Relaxed structures from a DFT study of Al(NMe2)3 adsorbed on bare W(110)

They can include metastable forms and reference structures, such as a clean host or a free molecule. Learned potentials proposed many of the starting structures, and made any amorphous part.

A slab (AlC6H18N3W64), relaxed in r2SCAN+rVV10 with the first 32 atoms held:
92
Lattice="10.9511 0 0 -3.6504 10.3248 0 0 0 31" pbc="T T F"
W 0.913 1.291 5
W 3.65 1.291 5
W 6.388 1.291 5
W 9.126 1.291 5
W 0 3.872 5
W 2.738 3.872 5
W 5.476 3.872 5
W 8.213 3.872 5
W -0.913 6.453 5
W 1.825 6.453 5
W 4.563 6.453 5
W 7.301 6.453 5
W -1.825 9.034 5
W 0.913 9.034 5
W 3.65 9.034 5
W 6.388 9.034 5
W 0 0 7.235
W 2.738 0 7.235
W 5.476 0 7.235
W 8.213 0 7.235
W -0.913 2.581 7.235
W 1.825 2.581 7.235
W 4.563 2.581 7.235
W 7.301 2.581 7.235
W -1.825 5.162 7.235
W 0.913 5.162 7.235
W 3.65 5.162 7.235
W 6.388 5.162 7.235
W -2.738 7.744 7.235
W 0 7.744 7.235
W 2.738 7.744 7.235
W 5.476 7.744 7.235
W 0.915 1.291 9.47
W 3.654 1.289 9.471
W 6.398 1.283 9.477
W 9.14 1.281 9.486
W 0 3.875 9.475
W 2.738 3.871 9.48
W 5.479 3.869 9.471
W 8.212 3.874 9.466
W -0.913 6.453 9.467
W 1.822 6.452 9.475
W 4.563 6.45 9.469
W 7.288 6.465 9.48
W -1.84 9.042 9.48
W 0.911 9.035 9.466
W 3.664 9.024 9.486
W 6.371 9.047 9.499
W 2.76 0.007 11.62
W -0.899 2.611 11.603
W 1.836 2.587 11.627
W 4.565 2.579 11.643
W 7.293 2.615 11.626
W 3.647 5.148 11.624
W 6.388 5.139 11.622
W -1.82 5.172 11.632
W 0.909 5.164 11.646
W -2.728 7.736 11.604
W -0.007 7.736 11.632
W 2.712 7.721 11.604
W 1.792 10.321 11.627
W 8.174 0.03 11.724
W 0.043 0.027 11.779
W 5.463 7.693 11.776
Al 5.804 9.442 13.863
N 7.909 0.235 14.068
N 5.533 7.584 14.148
H 8.874 2.131 14.199
H 7.11 2.181 14.223
H 2.727 9.085 14.219
N -3.465 10.275 14.153
H 5.819 0.432 14.253
H -0.316 2.018 14.327
H 7.578 6.993 14.312
H 3.405 7.454 14.264
H -2.299 8.49 14.26
H 6.416 5.7 14.51
H -1.404 9.971 14.508
C 7.996 1.612 14.567
H 4.26 5.972 14.618
C 2.973 10.074 14.585
H 1.353 1.627 14.658
C 6.605 6.761 14.733
C 4.294 7.061 14.75
C -2.363 9.475 14.714
C 0.324 1.272 14.789
H 7.99 1.643 15.666
H 2.958 10.068 15.684
H 6.639 6.88 15.825
H 4.246 7.285 15.825
H -2.469 9.37 15.804
H 0.106 1.221 15.864

A slab (AlC6H18N3W64), relaxed in r2SCAN+rVV10 with the first 32 atoms held:
92
Lattice="10.9511 0 0 -3.6504 10.3248 0 0 0 31" pbc="T T F"
W 0.913 1.291 5
W 3.65 1.291 5
W 6.388 1.291 5
W 9.126 1.291 5
W 0 3.872 5
W 2.738 3.872 5
W 5.476 3.872 5
W 8.213 3.872 5
W -0.913 6.453 5
W 1.825 6.453 5
W 4.563 6.453 5
W 7.301 6.453 5
W -1.825 9.034 5
W 0.913 9.034 5
W 3.65 9.034 5
W 6.388 9.034 5
W 0 0 7.235
W 2.738 0 7.235
W 5.476 0 7.235
W 8.213 0 7.235
W -0.913 2.581 7.235
W 1.825 2.581 7.235
W 4.563 2.581 7.235
W 7.301 2.581 7.235
W -1.825 5.162 7.235
W 0.913 5.162 7.235
W 3.65 5.162 7.235
W 6.388 5.162 7.235
W -2.738 7.744 7.235
W 0 7.744 7.235
W 2.738 7.744 7.235
W 5.476 7.744 7.235
W 0.913 1.285 9.475
W 3.65 1.292 9.47
W 6.384 1.294 9.477
W 9.125 1.292 9.479
W -0.002 3.869 9.476
W 2.716 3.874 9.475
W 5.474 3.873 9.47
W 8.21 3.876 9.478
W -0.894 6.441 9.487
W 1.832 6.447 9.474
W 4.554 6.473 9.475
W 7.299 6.454 9.47
W -1.823 9.033 9.465
W 0.931 9.022 9.487
W 3.653 9.038 9.475
W 6.394 9.037 9.475
W 5.479 0.025 11.626
W 8.218 0.013 11.621
W 1.832 2.57 11.627
W 4.563 2.593 11.639
W 7.291 2.589 11.644
W 10.03 2.576 11.624
W 3.646 5.164 11.613
W 6.377 5.159 11.641
W 9.107 5.153 11.627
W -2.736 7.744 11.63
W -0.008 7.75 11.607
W 5.49 7.743 11.627
W -3.646 10.323 11.634
W -0.912 10.323 11.631
W 0.898 5.153 11.819
W 2.743 7.768 11.817
Al 2.6 5.915 14.03
N 2.72 7.863 14.042
N 0.812 5.159 14.067
H 1.717 3.243 14.3
H -0.434 6.865 14.319
H 4.828 7.607 14.26
H 0.709 8.496 14.32
H -0.064 3.257 14.41
H -1.268 5.32 14.45
H 4.249 9.283 14.432
H 5.301 4.697 14.506
H 1.911 9.767 14.511
C 4.015 8.232 14.649
C 0.852 3.808 14.664
C -0.329 5.847 14.687
C 1.708 8.7 14.7
N 3.524 5.28 15.45
C 4.889 4.825 15.512
H 3.984 8.088 15.736
H 0.934 3.872 15.755
H -0.225 5.864 15.781
H 1.724 8.541 15.787
H 4.975 3.854 16.025
H 5.54 5.534 16.054
H 1.945 5.849 16.724
C 2.969 5.46 16.771
H 2.933 4.516 17.34
H 3.557 6.17 17.377

A slab (AlC6H18N3W64), relaxed in r2SCAN+rVV10 with the first 32 atoms held:
92
Lattice="10.9511 0 0 -3.6504 10.3248 0 0 0 31" pbc="T T F"
W 0.913 1.291 5
W 3.65 1.291 5
W 6.388 1.291 5
W 9.126 1.291 5
W 0 3.872 5
W 2.738 3.872 5
W 5.476 3.872 5
W 8.213 3.872 5
W -0.913 6.453 5
W 1.825 6.453 5
W 4.563 6.453 5
W 7.301 6.453 5
W -1.825 9.034 5
W 0.913 9.034 5
W 3.65 9.034 5
W 6.388 9.034 5
W 0 0 7.235
W 2.738 0 7.235
W 5.476 0 7.235
W 8.213 0 7.235
W -0.913 2.581 7.235
W 1.825 2.581 7.235
W 4.563 2.581 7.235
W 7.301 2.581 7.235
W -1.825 5.162 7.235
W 0.913 5.162 7.235
W 3.65 5.162 7.235
W 6.388 5.162 7.235
W -2.738 7.744 7.235
W 0 7.744 7.235
W 2.738 7.744 7.235
W 5.476 7.744 7.235
W 0.926 1.282 9.485
W 3.667 1.28 9.489
W 6.39 1.293 9.466
W 9.131 1.29 9.471
W 0.003 3.87 9.475
W 2.735 3.874 9.475
W 5.477 3.876 9.474
W 8.214 3.869 9.478
W -0.917 6.441 9.457
W 1.824 6.456 9.479
W 4.562 6.455 9.475
W 7.299 6.452 9.477
W -1.826 9.03 9.472
W 0.898 9.046 9.49
W 3.63 9.044 9.484
W 6.386 9.034 9.468
W 8.23 0.005 11.614
W -0.908 2.592 11.642
W 1.822 2.611 11.633
W 4.582 2.605 11.604
W 7.312 2.588 11.62
W -1.81 5.169 11.634
W 0.913 5.17 11.645
W 3.656 5.168 11.64
W 6.387 5.165 11.646
W -0.022 7.723 11.638
W 2.732 7.728 11.634
W 5.47 7.735 11.629
W 8.204 7.73 11.619
W 7.265 10.322 11.633
W 2.711 0 11.747
W 5.507 0.024 11.81
H 0.289 0.008 13.969
N 2.421 0.159 13.983
Al 0.277 9.245 13.997
N 1.986 10.183 14.026
H 1.553 2.084 14.164
H 3.326 2.061 14.248
H 2.819 8.217 14.173
H -2.48 8.784 14.248
H 5.22 1.918 14.361
H 3.981 9.54 14.392
C -2.471 9.857 14.449
C 2.431 1.516 14.535
H 0.961 6.417 14.562
C 2.949 9.224 14.599
H 6.869 1.432 14.711
C 5.821 1.112 14.776
N 0.136 8.144 15.424
C 0.494 6.746 15.494
H -2.613 10.01 15.526
H 2.354 1.503 15.632
H -0.384 6.101 15.663
H 2.801 9.134 15.682
H 5.561 0.974 15.835
H 1.204 6.556 16.316
C -0.444 8.595 16.67
H -0.643 9.67 16.65
H -1.393 8.085 16.905
H 0.236 8.406 17.515

A slab (AlC6H18N3W64), relaxed in rev-vdW-DF2 with the first 32 atoms held:
92
Lattice="10.9873 0 0 -3.6624 10.3589 0 0 0 31.1023" pbc="T T F"
W 0.916 1.295 5.016
W 3.662 1.295 5.016
W 6.409 1.295 5.016
W 9.156 1.295 5.016
W 0 3.885 5.016
W 2.747 3.885 5.016
W 5.494 3.885 5.016
W 8.24 3.885 5.016
W -0.916 6.474 5.016
W 1.831 6.474 5.016
W 4.578 6.474 5.016
W 7.325 6.474 5.016
W -1.831 9.064 5.016
W 0.916 9.064 5.016
W 3.662 9.064 5.016
W 6.409 9.064 5.016
W 0 0 7.259
W 2.747 0 7.259
W 5.494 0 7.259
W 8.24 0 7.259
W -0.916 2.59 7.259
W 1.831 2.59 7.259
W 4.578 2.59 7.259
W 7.325 2.59 7.259
W -1.831 5.179 7.259
W 0.916 5.179 7.259
W 3.662 5.179 7.259
W 6.409 5.179 7.259
W -2.747 7.77 7.259
W 0 7.77 7.259
W 2.747 7.77 7.259
W 5.494 7.77 7.259
W 0.917 1.295 9.499
W 3.666 1.294 9.498
W 6.421 1.286 9.504
W 9.171 1.284 9.516
W -0.001 3.887 9.502
W 2.747 3.884 9.507
W 5.495 3.881 9.498
W 8.24 3.888 9.492
W -0.916 6.474 9.495
W 1.828 6.474 9.502
W 4.579 6.473 9.498
W 7.31 6.486 9.508
W -1.846 9.073 9.507
W 0.913 9.064 9.492
W 3.678 9.054 9.516
W 6.392 9.078 9.528
W -0.9 2.619 11.641
W 2.721 7.747 11.641
W -2.739 7.762 11.636
W 2.771 0.009 11.651
W 1.843 2.597 11.663
W 4.58 2.589 11.676
W 7.318 2.624 11.652
W -1.828 5.188 11.665
W 0.911 5.181 11.68
W 3.657 5.163 11.658
W 6.407 5.155 11.655
W -0.007 7.763 11.665
W 1.801 10.354 11.654
W 0.045 0.028 11.815
W 8.204 0.032 11.767
W 5.478 7.717 11.811
Al 5.832 9.465 13.911
N 7.954 0.246 14.122
H 8.967 2.127 14.238
N 5.54 7.594 14.188
N -3.447 10.278 14.194
H 7.196 2.217 14.305
H 3.401 7.513 14.292
H -2.314 8.458 14.254
H 2.721 9.155 14.27
H 5.866 0.488 14.371
H -0.251 2.002 14.402
H 7.585 6.967 14.351
H -1.381 9.925 14.539
C 8.081 1.622 14.63
H 6.39 5.685 14.552
H 4.227 5.998 14.646
H 1.426 1.574 14.716
C -2.359 9.441 14.737
C 3.004 10.133 14.665
C 6.601 6.75 14.777
C 4.285 7.093 14.784
C 0.383 1.233 14.851
H 8.104 1.645 15.738
H -2.467 9.309 15.832
H 3.024 10.09 15.773
H 0.172 1.168 15.936
H 6.636 6.87 15.878
H 4.237 7.315 15.869

A slab (AlC6H18N3W64), relaxed in vdW-DF2 with the first 32 atoms held:
92
Lattice="11.2424 0 0 -3.7475 10.5994 0 0 0 31.8246" pbc="T T F"
W 0.937 1.325 5.133
W 3.747 1.325 5.133
W 6.558 1.325 5.133
W 9.369 1.325 5.133
W 0 3.975 5.133
W 2.811 3.975 5.133
W 5.622 3.975 5.133
W 8.431 3.975 5.133
W -0.937 6.625 5.133
W 1.873 6.625 5.133
W 4.684 6.625 5.133
W 7.495 6.625 5.133
W -1.874 9.274 5.133
W 0.937 9.274 5.133
W 3.747 9.274 5.133
W 6.558 9.274 5.133
W 0 0 7.427
W 2.811 0 7.427
W 5.622 0 7.427
W 8.431 0 7.427
W -0.937 2.65 7.427
W 1.873 2.65 7.427
W 4.684 2.65 7.427
W 7.495 2.65 7.427
W -1.874 5.299 7.427
W 0.937 5.299 7.427
W 3.747 5.299 7.427
W 6.558 5.299 7.427
W -2.811 7.95 7.427
W 0 7.95 7.427
W 2.811 7.95 7.427
W 5.622 7.95 7.427
W 0.938 1.323 9.726
W 3.75 1.326 9.72
W 6.571 1.316 9.726
W 9.385 1.309 9.746
W -0.001 3.977 9.725
W 2.81 3.975 9.73
W 5.621 3.972 9.72
W 8.431 3.977 9.714
W -0.935 6.623 9.718
W 1.872 6.625 9.725
W 4.686 6.625 9.726
W 7.479 6.637 9.731
W -1.89 9.286 9.731
W 0.935 9.274 9.714
W 3.768 9.265 9.746
W 6.539 9.288 9.764
W 2.834 0.013 11.923
W 4.687 2.648 11.948
W -0.924 2.679 11.916
W 1.886 2.658 11.935
W 7.491 2.678 11.916
W -1.871 5.304 11.938
W 3.743 5.286 11.934
W 6.553 5.274 11.924
W -2.795 7.938 11.903
W -0.003 7.946 11.938
W 2.787 7.929 11.916
W 1.848 10.594 11.917
W 0.933 5.302 11.953
W 0.045 0.025 12.106
W 8.4 0.025 12.064
W 5.611 7.9 12.106
Al 5.963 9.698 14.301
N 8.168 0.205 14.614
N 5.736 7.81 14.612
N -3.564 10.516 14.614
H 9.086 2.142 14.711
H 7.802 7.222 14.726
H -2.349 8.744 14.702
H 2.875 9.32 14.736
H -0.335 1.996 14.804
H 3.599 7.641 14.774
H 6.08 0.37 14.991
H 7.353 2.137 14.982
H 6.658 5.936 15.045
H -1.493 10.233 15.04
H 4.481 6.176 15.15
H 1.337 1.622 15.157
C 8.282 1.585 15.174
C 6.853 7.004 15.2
C -2.444 9.707 15.19
C 3.151 10.265 15.186
C 0.31 1.26 15.268
C 4.496 7.266 15.253
H 0.077 1.199 16.34
H 8.44 1.558 16.262
H 6.938 7.185 16.281
H 4.464 7.514 16.324
H -2.587 9.554 16.269
H 3.232 10.136 16.276
